Relaxed point defects in SiC (P3m1)

Each is one defect in a periodic cell, named by the atoms that it adds and removes. Nearby atoms may have rearranged, and its site needn't be the most stable one. Unless it was free, the lattice is the bulk crystal's, which may come from another functional.

One interstitial Mg atom (C126MgSi126, charge +2), loosely relaxed in r2SCAN:
253
Lattice="9.2364 0 0 4.6182 7.9989 0 0 0 35.2431" pbc="T T T"
C 4.685 2.7 1.83
C 7.642 2.703 1.83
C 6.165 5.259 1.83
C 0.017 0.005 1.892
C 3.077 0.003 1.892
C 6.166 0.003 1.883
C 1.547 2.656 1.892
C 3.089 5.331 1.883
C 9.24 5.33 1.884
Si 3.226 1.859 2.397
Si 9.106 1.863 2.399
Si 6.169 6.948 2.399
Si 6.166 1.773 2.511
Si 4.622 4.448 2.513
Si 7.712 4.449 2.514
Si 10.786 4.457 2.523
Si 9.257 7.106 2.523
Si 12.317 7.107 2.523
Mg 1.549 0.889 3.511
C 3.113 1.795 4.411
C 6.17 1.783 4.405
C 9.225 1.799 4.413
C 4.632 4.447 4.406
C 7.71 4.448 4.407
C 10.79 4.47 4.418
C 6.173 7.082 4.415
C 9.268 7.105 4.419
C 12.312 7.106 4.418
Si 6.169 0.006 5.063
Si 4.646 2.678 5.066
Si 7.688 2.678 5.067
Si 10.785 2.762 5.128
Si 3.092 5.335 5.064
Si 6.168 5.312 5.067
Si 9.245 5.334 5.064
Si 7.787 7.953 5.128
Si 13.788 7.956 5.127
C 6.169 0.005 6.936
C 4.629 2.669 6.936
C 7.707 2.669 6.936
C 3.092 5.334 6.936
C 6.169 5.334 6.936
C 9.246 5.335 6.936
C 0.007 0 6.962
C 3.095 -0.001 6.963
C 1.55 2.675 6.963
Si 1.548 0.89 7.595
Si 4.637 0.894 7.596
Si 7.696 0.894 7.596
Si 3.097 3.562 7.596
Si 6.166 3.555 7.59
Si 9.236 3.562 7.596
Si 4.627 6.211 7.596
Si 7.707 6.211 7.596
Si 10.785 6.223 7.584
C 1.547 0.888 9.457
C 4.627 0.89 9.459
C 7.702 0.89 9.459
C 3.088 3.555 9.46
C 6.164 3.554 9.457
C 9.242 3.555 9.459
C 4.626 6.219 9.459
C 7.704 6.219 9.459
C 10.783 6.221 9.453
Si 3.085 1.775 10.102
Si 6.162 1.776 10.104
Si 9.24 1.775 10.102
Si 4.624 4.441 10.104
Si 7.7 4.44 10.104
Si 10.78 4.443 10.1
Si 6.162 7.107 10.102
Si 9.243 7.107 10.1
Si 12.319 7.107 10.1
C 3.08 1.773 11.969
C 6.158 1.773 11.971
C 9.237 1.772 11.969
C 4.62 4.438 11.971
C 7.697 4.438 11.971
C 10.776 4.439 11.968
C 6.159 7.106 11.969
C 9.237 7.105 11.968
C 12.316 7.105 11.969
Si 1.538 2.659 12.613
Si 4.617 2.659 12.615
Si 7.696 2.659 12.615
Si 3.077 5.326 12.613
Si 6.156 5.326 12.614
Si 9.235 5.326 12.613
Si 4.617 7.992 12.613
Si 7.696 7.992 12.613
Si 10.774 7.992 12.613
C 1.533 2.656 14.492
C 4.612 2.656 14.494
C 7.691 2.656 14.493
C 3.073 5.322 14.492
C 6.152 5.322 14.493
C 9.23 5.322 14.492
C 4.612 7.988 14.492
C 7.691 7.988 14.492
C 10.77 7.988 14.493
Si 3.075 1.769 15.126
Si 6.154 1.769 15.127
Si 9.233 1.769 15.126
Si 4.615 4.436 15.127
Si 7.694 4.436 15.126
Si 10.772 4.436 15.126
Si 6.154 7.102 15.126
Si 9.233 7.102 15.126
Si 12.312 7.102 15.126
C 3.076 1.771 17.003
C 6.155 1.771 17.004
C 9.234 1.771 17.003
C 4.616 4.437 17.003
C 7.695 4.437 17.003
C 10.773 4.437 17.003
C 6.155 7.103 17.003
C 9.234 7.103 17.003
C 12.313 7.103 17.003
Si 1.539 0.884 17.633
Si 4.618 0.884 17.633
Si 7.697 0.884 17.633
Si 3.078 3.55 17.633
Si 6.158 3.55 17.633
Si 9.236 3.55 17.633
Si 4.618 6.217 17.633
Si 7.697 6.217 17.633
Si 10.776 6.216 17.633
C 1.542 0.887 19.515
C 4.621 0.887 19.516
C 7.7 0.887 19.516
C 3.082 3.553 19.516
C 6.16 3.553 19.516
C 9.239 3.553 19.515
C 4.621 6.219 19.516
C 7.7 6.219 19.515
C 10.778 6.219 19.515
Si 0.005 0 20.14
Si 3.084 0 20.14
Si 6.162 0 20.14
Si 1.544 2.666 20.139
Si 4.623 2.666 20.14
Si 7.702 2.666 20.14
Si 3.083 5.332 20.14
Si 6.163 5.332 20.14
Si 9.241 5.332 20.14
C 0.006 0.001 22.026
C 3.085 0.001 22.026
C 6.164 0.001 22.027
C 1.546 2.667 22.026
C 4.625 2.667 22.027
C 7.703 2.667 22.026
C 3.085 5.333 22.026
C 6.164 5.333 22.026
C 9.243 5.334 22.026
Si 3.087 1.78 22.651
Si 6.166 1.78 22.651
Si 9.245 1.78 22.651
Si 4.627 4.446 22.651
Si 7.706 4.447 22.651
Si 10.784 4.446 22.651
Si 6.166 7.113 22.651
Si 9.245 7.113 22.651
Si 12.324 7.113 22.651
C 3.088 1.781 24.548
C 6.167 1.781 24.548
C 9.245 1.781 24.548
C 4.627 4.447 24.548
C 7.706 4.447 24.548
C 10.785 4.447 24.548
C 6.167 7.114 24.548
C 9.245 7.114 24.548
C 12.324 7.114 24.548
Si 0.006 0.001 25.16
Si 3.085 0.001 25.16
Si 6.164 0.001 25.161
Si 1.545 2.667 25.161
Si 4.624 2.667 25.161
Si 7.703 2.667 25.161
Si 3.085 5.334 25.161
Si 6.164 5.333 25.161
Si 9.243 5.334 25.161
C 1.542 2.664 27.057
C 4.621 2.664 27.058
C 7.7 2.664 27.058
C 3.082 5.33 27.058
C 6.16 5.33 27.058
C 9.239 5.33 27.058
C 4.621 7.997 27.057
C 7.699 7.997 27.057
C 10.779 7.997 27.058
Si 1.54 0.884 27.668
Si 4.618 0.884 27.667
Si 7.698 0.884 27.667
Si 3.079 3.55 27.668
Si 6.158 3.55 27.668
Si 9.237 3.55 27.668
Si 4.618 6.217 27.667
Si 7.697 6.217 27.667
Si 10.776 6.217 27.668
C 1.538 0.882 29.57
C 4.616 0.881 29.568
C 7.696 0.881 29.568
C 3.076 3.548 29.569
C 6.156 3.548 29.57
C 9.236 3.548 29.569
C 4.617 6.215 29.568
C 7.695 6.215 29.568
C 10.775 6.214 29.569
Si 3.076 1.768 30.18
Si 6.154 1.766 30.176
Si 9.233 1.768 30.18
Si 4.612 4.436 30.177
Si 7.695 4.436 30.177
Si 10.772 4.436 30.181
Si 6.154 7.101 30.18
Si 9.233 7.1 30.18
Si 12.312 7.101 30.18
C 3.075 1.767 32.092
C 6.153 1.763 32.084
C 9.231 1.767 32.092
C 4.61 4.434 32.085
C 7.695 4.434 32.086
C 10.77 4.434 32.092
C 6.153 7.099 32.093
C 9.233 7.098 32.091
C 12.309 7.099 32.091
Si 1.538 0.881 32.688
Si 4.617 0.877 32.688
Si 7.694 0.878 32.688
Si 3.075 3.548 32.689
Si 6.155 3.546 32.664
Si 9.236 3.548 32.69
Si 4.614 6.214 32.688
Si 7.697 6.214 32.688
Si 10.774 6.213 32.697
C 1.54 0.883 34.602
C 4.621 0.882 34.604
C 7.696 0.882 34.604
C 6.158 3.549 34.558
C 3.08 3.55 34.605
C 9.235 3.55 34.606
C 4.618 6.214 34.604
C 7.698 6.213 34.604
C 10.776 6.215 34.609
Si 1.543 2.661 35.199
Si 4.636 2.67 35.167
Si 7.685 2.671 35.168
Si 3.08 5.331 35.216
Si 6.161 5.312 35.168
Si 9.242 5.331 35.216
Si 4.623 7.996 35.2
Si 7.699 7.996 35.199
Si 10.78 7.993 35.216

One interstitial Mg atom (C126MgSi126), loosely relaxed in r2SCAN:
253
Lattice="9.2364 0 0 4.6182 7.9989 0 0 0 35.2431" pbc="T T T"
C 3.081 0.016 1.879
C 6.16 0.015 1.879
C 9.239 0.016 1.878
C 4.621 2.682 1.878
C 7.7 2.682 1.878
C 10.778 2.682 1.879
C 6.16 5.348 1.878
C 9.239 5.348 1.879
C 12.318 5.348 1.879
Si 3.083 1.796 2.509
Si 6.162 1.796 2.508
Si 9.241 1.796 2.509
Si 4.624 4.462 2.508
Si 7.701 4.462 2.507
Si 10.781 4.462 2.509
Si 6.162 7.128 2.509
Si 9.241 7.128 2.509
Si 12.321 7.129 2.508
C 3.088 1.801 4.402
C 6.167 1.802 4.399
C 9.245 1.801 4.402
C 4.629 4.466 4.399
C 7.705 4.466 4.399
C 10.785 4.466 4.4
C 6.167 7.133 4.402
C 9.245 7.133 4.4
C 12.324 7.133 4.4
Si 3.086 0.02 5.025
Si 6.164 0.023 5.02
Si 9.243 0.02 5.024
Si 4.625 2.687 5.023
Si 7.703 2.687 5.023
Si 10.782 2.687 5.025
Si 6.165 5.352 5.023
Si 9.241 5.352 5.02
Si 12.324 5.351 5.02
C 3.086 0.017 6.914
C 6.164 0.021 6.906
C 9.242 0.017 6.913
C 4.626 2.684 6.912
C 7.702 2.684 6.912
C 10.783 2.684 6.914
C 3.088 5.348 6.905
C 6.164 5.348 6.912
C 9.24 5.348 6.906
Si 1.543 0.901 7.531
Si 4.624 0.905 7.531
Si 7.7 0.904 7.531
Si 3.086 3.568 7.53
Si 6.161 3.568 7.538
Si 9.238 3.568 7.529
Si 4.623 6.233 7.531
Si 7.699 6.233 7.53
Si 10.781 6.235 7.505
C 1.541 0.891 9.426
C 4.622 0.894 9.429
C 7.697 0.894 9.429
C 3.082 3.561 9.427
C 6.159 3.559 9.432
C 9.236 3.56 9.426
C 4.62 6.224 9.429
C 7.7 6.224 9.428
C 10.778 6.226 9.381
Si 3.074 1.776 10.033
Si 6.159 1.781 10.046
Si 9.239 1.777 10.033
Si 4.622 4.444 10.046
Si 7.695 4.443 10.047
Si 10.774 4.459 10
Si 6.158 7.112 10.033
Si 9.25 7.101 9.999
Si 12.303 7.103 9.997
C 10.771 4.498 11.897
C 9.302 7.052 11.895
C 12.243 7.054 11.894
C 3.066 1.756 11.959
C 6.153 1.759 11.951
C 9.242 1.754 11.961
C 4.612 4.428 11.95
C 7.696 4.428 11.952
C 6.154 7.106 11.962
Si 10.771 2.803 12.463
Si 7.839 7.891 12.452
Si 13.704 7.891 12.451
Si 4.618 2.645 12.589
Si 7.683 2.645 12.588
Si 3.076 5.302 12.578
Si 6.151 5.298 12.586
Si 9.227 5.303 12.577
Si 10.769 7.98 12.578
Mg 1.535 0.843 13.57
C 1.53 2.637 14.487
C 4.625 2.618 14.488
C 7.672 2.618 14.488
C 3.069 5.275 14.476
C 6.149 5.252 14.486
C 9.229 5.274 14.474
C 4.591 7.926 14.476
C 7.713 7.922 14.478
C 10.769 7.941 14.475
Si 6.151 1.725 15.128
Si 4.609 4.394 15.127
Si 7.694 4.394 15.127
Si 10.77 4.415 15.13
Si 9.249 7.05 15.128
Si 12.294 7.051 15.128
Si 3.147 1.771 15.191
Si 9.155 1.776 15.193
Si 6.154 6.967 15.189
C 3.081 1.754 17.034
C 6.155 1.75 17.008
C 9.228 1.756 17.036
C 4.614 4.419 17.008
C 7.695 4.419 17.007
C 10.773 4.419 17.007
C 6.155 7.079 17.032
C 9.235 7.084 17.006
C 12.313 7.085 17.007
Si 6.157 3.533 17.643
Si 10.776 6.2 17.646
Si 1.538 0.866 17.653
Si 4.628 0.861 17.655
Si 7.687 0.862 17.656
Si 3.079 3.543 17.654
Si 9.234 3.544 17.655
Si 4.609 6.194 17.654
Si 7.706 6.193 17.654
C 1.541 0.878 19.527
C 4.621 0.876 19.529
C 7.697 0.877 19.53
C 3.08 3.546 19.529
C 6.159 3.544 19.523
C 9.238 3.547 19.529
C 4.618 6.21 19.529
C 7.7 6.21 19.529
C 10.777 6.21 19.526
Si 1.543 2.661 20.155
Si 4.622 2.659 20.153
Si 7.699 2.66 20.153
Si 3.08 5.326 20.157
Si 6.161 5.324 20.153
Si 9.241 5.327 20.158
Si 4.62 7.991 20.155
Si 7.701 7.991 20.155
Si 10.779 7.99 20.158
C 0.005 0.005 22.037
C 3.084 0.004 22.037
C 6.163 0.004 22.039
C 1.545 2.671 22.037
C 4.624 2.671 22.036
C 7.702 2.671 22.036
C 3.083 5.337 22.039
C 6.163 5.337 22.036
C 9.242 5.338 22.039
Si 3.086 1.785 22.667
Si 6.165 1.785 22.667
Si 9.244 1.785 22.667
Si 4.626 4.451 22.667
Si 7.704 4.451 22.667
Si 10.783 4.451 22.669
Si 6.165 7.117 22.667
Si 9.243 7.117 22.669
Si 12.323 7.117 22.669
C 3.087 1.791 24.559
C 6.165 1.791 24.559
C 9.244 1.792 24.559
C 4.626 4.458 24.559
C 7.705 4.458 24.559
C 10.784 4.458 24.56
C 6.165 7.124 24.559
C 9.245 7.124 24.56
C 12.323 7.124 24.56
Si 3.084 0.011 25.183
Si 6.163 0.012 25.184
Si 9.242 0.012 25.183
Si 4.623 2.678 25.183
Si 7.702 2.678 25.183
Si 10.781 2.678 25.183
Si 6.163 5.344 25.183
Si 9.241 5.344 25.184
Si 12.321 5.344 25.184
C 3.08 0.009 27.069
C 6.159 0.009 27.069
C 9.238 0.009 27.069
C 4.619 2.675 27.069
C 7.698 2.675 27.069
C 10.777 2.675 27.069
C 6.159 5.341 27.069
C 9.238 5.341 27.069
C 12.317 5.341 27.07
Si 1.538 0.895 27.695
Si 4.617 0.895 27.695
Si 7.696 0.896 27.694
Si 3.077 3.561 27.695
Si 6.156 3.562 27.695
Si 9.235 3.562 27.695
Si 4.617 6.228 27.695
Si 7.696 6.228 27.695
Si 10.775 6.228 27.695
C 1.536 0.895 29.58
C 4.615 0.895 29.58
C 7.694 0.895 29.58
C 3.075 3.561 29.58
C 6.154 3.561 29.58
C 9.233 3.561 29.58
C 4.615 6.227 29.58
C 7.694 6.227 29.58
C 10.773 6.227 29.58
Si 3.073 1.781 30.21
Si 6.152 1.781 30.21
Si 9.231 1.782 30.21
Si 4.613 4.448 30.21
Si 7.691 4.448 30.21
Si 10.77 4.448 30.211
Si 6.152 7.115 30.21
Si 9.231 7.114 30.21
Si 12.31 7.115 30.21
C 3.072 1.781 32.102
C 6.15 1.781 32.102
C 9.229 1.781 32.102
C 4.611 4.447 32.102
C 7.69 4.448 32.102
C 10.768 4.448 32.102
C 6.15 7.114 32.102
C 9.229 7.114 32.102
C 12.308 7.114 32.102
Si 1.535 0.895 32.725
Si 4.614 0.895 32.726
Si 7.693 0.895 32.725
Si 3.074 3.561 32.725
Si 6.153 3.561 32.725
Si 9.232 3.561 32.725
Si 4.614 6.228 32.725
Si 7.693 6.228 32.726
Si 10.771 6.228 32.726
C 1.536 0.898 34.611
C 4.615 0.898 34.611
C 7.694 0.898 34.611
C 3.076 3.565 34.611
C 6.155 3.565 34.611
C 9.233 3.564 34.611
C 4.615 6.231 34.611
C 7.694 6.231 34.611
C 10.773 6.231 34.611
Si 3.078 0.012 35.236
Si 6.157 0.012 35.236
Si 9.236 0.012 35.236
Si 4.618 2.678 35.236
Si 7.697 2.678 35.236
Si 10.776 2.678 35.236
Si 6.157 5.345 35.236
Si 9.236 5.345 35.236
Si 12.315 5.345 35.236

One interstitial Mg atom (C126MgSi126, charge -2), relaxed in r2SCAN:
253
Lattice="9.2364 0 0 4.6182 7.9989 0 0 0 35.2431" pbc="T T T"
Si 0.001 0.001 0.003
Si 3.08 0 0.004
Si 6.159 0.001 0.003
Si 1.54 2.667 0.004
Si 4.62 2.668 0.004
Si 7.698 2.667 0.003
Si 3.08 5.334 0.003
Si 6.159 5.333 0.003
Si 9.237 5.333 0.003
C 0.003 0.006 1.887
C 3.082 0.005 1.888
C 6.16 0.006 1.888
C 1.543 2.672 1.888
C 4.621 2.672 1.888
C 7.7 2.672 1.888
C 3.082 5.338 1.888
C 6.161 5.338 1.888
C 9.24 5.338 1.888
Si 3.084 1.787 2.52
Si 6.163 1.787 2.519
Si 9.242 1.787 2.519
Si 4.623 4.454 2.519
Si 7.702 4.454 2.52
Si 10.781 4.453 2.52
Si 6.163 7.12 2.519
Si 9.242 7.12 2.52
Si 12.32 7.12 2.518
C 3.087 1.8 4.409
C 6.166 1.8 4.408
C 9.245 1.8 4.408
C 4.627 4.466 4.408
C 7.706 4.466 4.409
C 10.784 4.466 4.409
C 6.167 7.132 4.409
C 9.245 7.132 4.409
C 12.323 7.132 4.407
Si 3.085 0.018 5.036
Si 6.163 0.018 5.036
Si 9.241 0.017 5.035
Si 4.624 2.684 5.037
Si 7.702 2.684 5.036
Si 10.782 2.684 5.036
Si 6.163 5.35 5.036
Si 9.243 5.351 5.036
Si 12.321 5.351 5.036
C 3.082 0.012 6.917
C 6.161 0.012 6.917
C 9.24 0.011 6.915
C 4.622 2.678 6.917
C 7.7 2.677 6.917
C 10.779 2.678 6.917
C 6.161 5.343 6.916
C 9.24 5.344 6.917
C 12.319 5.344 6.917
Si 1.539 0.896 7.544
Si 4.619 0.897 7.543
Si 7.699 0.896 7.543
Si 3.079 3.563 7.543
Si 6.159 3.563 7.543
Si 9.236 3.562 7.544
Si 4.62 6.23 7.543
Si 7.696 6.229 7.544
Si 10.777 6.23 7.542
C 1.537 0.889 9.425
C 4.614 0.888 9.424
C 7.693 0.887 9.425
C 3.075 3.554 9.424
C 6.153 3.553 9.425
C 9.234 3.554 9.425
C 4.614 6.22 9.425
C 7.694 6.222 9.425
C 10.773 6.221 9.423
Si 3.073 1.773 10.05
Si 6.151 1.771 10.049
Si 9.231 1.773 10.046
Si 4.611 4.439 10.049
Si 7.692 4.44 10.043
Si 10.771 4.44 10.048
Si 6.152 7.107 10.046
Si 9.231 7.106 10.048
Si 12.309 7.105 10.049
C 3.067 1.76 11.936
C 6.147 1.758 11.933
C 9.223 1.76 11.932
C 4.607 4.426 11.933
C 7.684 4.426 11.925
C 10.763 4.427 11.932
C 6.145 7.093 11.931
C 9.225 7.092 11.932
C 12.304 7.092 11.933
Si 4.606 2.645 12.563
Si 7.681 2.648 12.561
Si 10.758 2.646 12.561
Si 6.145 5.31 12.56
Si 9.218 5.309 12.559
Si 12.3 5.312 12.565
Si 7.682 7.975 12.562
Si 10.762 7.976 12.566
Si 13.838 7.977 12.566
C 7.672 2.636 14.447
C 6.137 5.294 14.446
C 9.208 5.295 14.445
C 4.597 2.633 14.454
C 10.749 2.634 14.452
C 12.291 5.299 14.457
C 7.674 7.96 14.452
C 10.753 7.963 14.458
C 13.83 7.964 14.458
Si 3.056 1.746 15.054
Si 6.144 1.749 15.075
Si 9.209 1.752 15.075
Si 4.604 4.418 15.075
Si 7.677 4.413 15.091
Si 10.746 4.419 15.073
Si 6.138 7.069 15.074
Si 9.216 7.069 15.074
Si 12.295 7.079 15.095
C 3.062 1.755 16.925
C 6.174 1.766 16.96
C 9.194 1.769 16.958
C 4.628 4.444 16.959
C 7.683 4.42 16.979
C 10.736 4.445 16.959
C 6.142 7.055 16.958
C 9.228 7.055 16.959
C 12.304 7.091 16.981
Si 1.41 0.801 17.514
Si 4.728 0.799 17.519
Si 3.067 3.675 17.514
Si 7.689 0.869 17.62
Si 6.153 3.541 17.616
Si 9.218 3.54 17.612
Si 4.606 6.208 17.619
Si 7.685 6.194 17.611
Si 10.772 6.209 17.618
Mg 3.076 1.772 18.87
C 1.498 0.86 19.529
C 4.661 0.858 19.53
C 7.696 0.887 19.508
C 3.079 3.603 19.533
C 6.182 3.566 19.506
C 9.209 3.567 19.505
C 4.62 6.217 19.508
C 7.697 6.185 19.505
C 10.773 6.216 19.505
Si 7.697 2.661 20.136
Si 6.153 5.333 20.136
Si 9.246 5.336 20.14
Si 12.317 5.365 20.148
Si 10.804 7.983 20.148
Si 13.83 7.984 20.146
Si 4.729 2.735 20.237
Si 10.669 2.74 20.237
Si 7.708 7.866 20.236
C 0.01 0.014 22.039
C 6.172 0.013 22.042
C 7.709 2.68 22.034
C 6.169 5.347 22.034
C 9.248 5.345 22.037
C 3.091 5.351 22.042
C 3.092 0.001 22.077
C 4.641 2.687 22.08
C 10.777 2.687 22.078
Si 3.093 1.795 22.667
Si 6.185 1.789 22.676
Si 9.239 1.789 22.676
Si 4.634 4.476 22.676
Si 7.712 4.462 22.661
Si 10.789 4.476 22.675
Si 6.161 7.121 22.676
Si 9.262 7.119 22.675
Si 12.331 7.129 22.669
C 3.101 1.805 24.564
C 6.183 1.803 24.572
C 9.254 1.803 24.572
C 4.64 4.475 24.572
C 7.718 4.471 24.564
C 10.798 4.476 24.571
C 6.176 7.136 24.571
C 9.262 7.135 24.571
C 12.338 7.138 24.569
Si 0.016 0.022 25.192
Si 3.097 0.021 25.185
Si 6.178 0.022 25.191
Si 1.556 2.69 25.184
Si 4.637 2.69 25.185
Si 7.715 2.691 25.191
Si 3.097 5.358 25.191
Si 6.177 5.355 25.191
Si 9.253 5.355 25.19
C 0.009 0.011 27.082
C 3.088 0.012 27.077
C 6.167 0.011 27.081
C 1.549 2.678 27.077
C 4.627 2.677 27.078
C 7.706 2.678 27.082
C 3.088 5.344 27.081
C 6.167 5.343 27.082
C 9.246 5.344 27.081
Si 1.546 0.897 27.701
Si 4.625 0.897 27.702
Si 7.703 0.897 27.704
Si 3.085 3.563 27.702
Si 6.163 3.563 27.703
Si 9.243 3.563 27.701
Si 4.624 6.23 27.704
Si 7.703 6.23 27.701
Si 10.783 6.23 27.703
C 1.543 0.892 29.59
C 4.62 0.891 29.591
C 7.699 0.892 29.592
C 3.081 3.557 29.591
C 6.159 3.557 29.591
C 9.239 3.557 29.59
C 4.621 6.224 29.592
C 7.699 6.225 29.59
C 10.778 6.224 29.592
Si 3.079 1.776 30.222
Si 6.157 1.776 30.221
Si 9.236 1.777 30.22
Si 4.618 4.443 30.221
Si 7.697 4.443 30.219
Si 10.776 4.443 30.22
Si 6.157 7.11 30.22
Si 9.236 7.109 30.22
Si 12.315 7.109 30.22
C 3.075 1.77 32.114
C 6.153 1.77 32.113
C 9.232 1.77 32.112
C 4.614 4.436 32.113
C 7.693 4.437 32.111
C 10.772 4.436 32.112
C 6.154 7.103 32.112
C 9.232 7.103 32.112
C 12.311 7.103 32.112
Si 1.538 0.885 32.738
Si 4.616 0.884 32.738
Si 7.695 0.885 32.736
Si 3.077 3.551 32.738
Si 6.156 3.551 32.737
Si 9.234 3.551 32.737
Si 4.617 6.218 32.736
Si 7.695 6.217 32.737
Si 10.774 6.217 32.737
C 1.538 0.887 34.622
C 4.617 0.887 34.622
C 7.696 0.887 34.62
C 3.078 3.553 34.622
C 6.156 3.553 34.621
C 9.235 3.553 34.62
C 4.617 6.219 34.62
C 7.696 6.219 34.62
C 10.774 6.219 34.621
